Relaxed surfaces of AlGa2Ru2 (I4/mmm)

Miller indices refer to the conventional cell with roughly a = 3.1 Å, c = 14.7 Å. A slab's termination, or an adsorbate's site, needn't be the most stable one. Unless it was free, the lattice is the bulk crystal's, which may come from another functional.

A (001) slab with CO added as an adsorbate (Al8CGa16ORu16), relaxed in r2SCAN with the first 20 atoms held:
42
Lattice="6.1965 0 0 0 6.1965 0 0 0 27.1328" pbc="T T F"
Ga 0 0 6.063
Ga 3.098 0 6.063
Ga 0 3.098 6.063
Ga 3.098 3.098 6.063
Ru 1.549 1.549 7.238
Ru 4.647 1.549 7.238
Ru 1.549 4.647 7.238
Ru 4.647 4.647 7.238
Al 0 0 8.802
Al 3.098 0 8.802
Al 0 3.098 8.802
Al 3.098 3.098 8.802
Ru 1.549 1.549 10.263
Ru 4.647 1.549 10.263
Ru 1.549 4.647 10.263
Ru 4.647 4.647 10.263
Ga 0 0 11.567
Ga 3.098 0 11.567
Ga 0 3.098 11.567
Ga 3.098 3.098 11.567
Ga 1.549 1.549 13.072
Ga 4.647 1.549 13.067
Ga 1.549 4.647 13.067
Ga 4.647 4.647 13.069
Ru 0 -0.001 14.37
Ru 3.098 -0.001 14.37
Ru 0 3.098 14.37
Ru 3.098 3.098 14.37
Al 1.549 1.549 15.846
Al 4.647 1.549 15.829
Al 1.549 4.647 15.829
Al 4.647 4.647 15.828
Ru 0.007 0.007 17.393
Ru 3.091 0.007 17.393
Ru 0.007 3.09 17.393
Ru 3.091 3.09 17.393
Ga 4.647 4.647 18.54
Ga 4.647 1.548 18.556
Ga 1.549 4.647 18.556
Ga 1.549 1.549 18.652
C 1.549 1.542 20.699
O 1.549 1.537 21.838

A (001) slab with CO added as an adsorbate (Al8CGa16ORu16), relaxed in r2SCAN with the first 20 atoms held:
42
Lattice="6.1965 0 0 0 6.1965 0 0 0 27.1328" pbc="T T F"
Ga 0 0 6.063
Ga 3.098 0 6.063
Ga 0 3.098 6.063
Ga 3.098 3.098 6.063
Ru 1.549 1.549 7.238
Ru 4.647 1.549 7.238
Ru 1.549 4.647 7.238
Ru 4.647 4.647 7.238
Al 0 0 8.802
Al 3.098 0 8.802
Al 0 3.098 8.802
Al 3.098 3.098 8.802
Ru 1.549 1.549 10.263
Ru 4.647 1.549 10.263
Ru 1.549 4.647 10.263
Ru 4.647 4.647 10.263
Ga 0 0 11.567
Ga 3.098 0 11.567
Ga 0 3.098 11.567
Ga 3.098 3.098 11.567
Ga 1.55 1.549 13.067
Ga 4.646 1.549 13.067
Ga 1.55 4.646 13.067
Ga 4.646 4.646 13.067
Ru 3.098 3.098 14.33
Ru 0 -0.001 14.445
Ru 3.098 -0.001 14.394
Ru 0 3.098 14.394
Al 1.529 1.529 15.821
Al 4.667 1.529 15.821
Al 1.529 4.666 15.821
Al 4.667 4.666 15.821
Ru 3.098 3.097 17.165
Ru 0 3.097 17.432
Ru 3.098 6.195 17.431
Ru 0 6.195 17.987
Ga 1.702 1.701 18.611
Ga 4.494 1.701 18.611
Ga 1.702 4.493 18.611
Ga 4.493 4.493 18.611
C 0.001 6.194 19.836
O 0.002 6.194 20.999
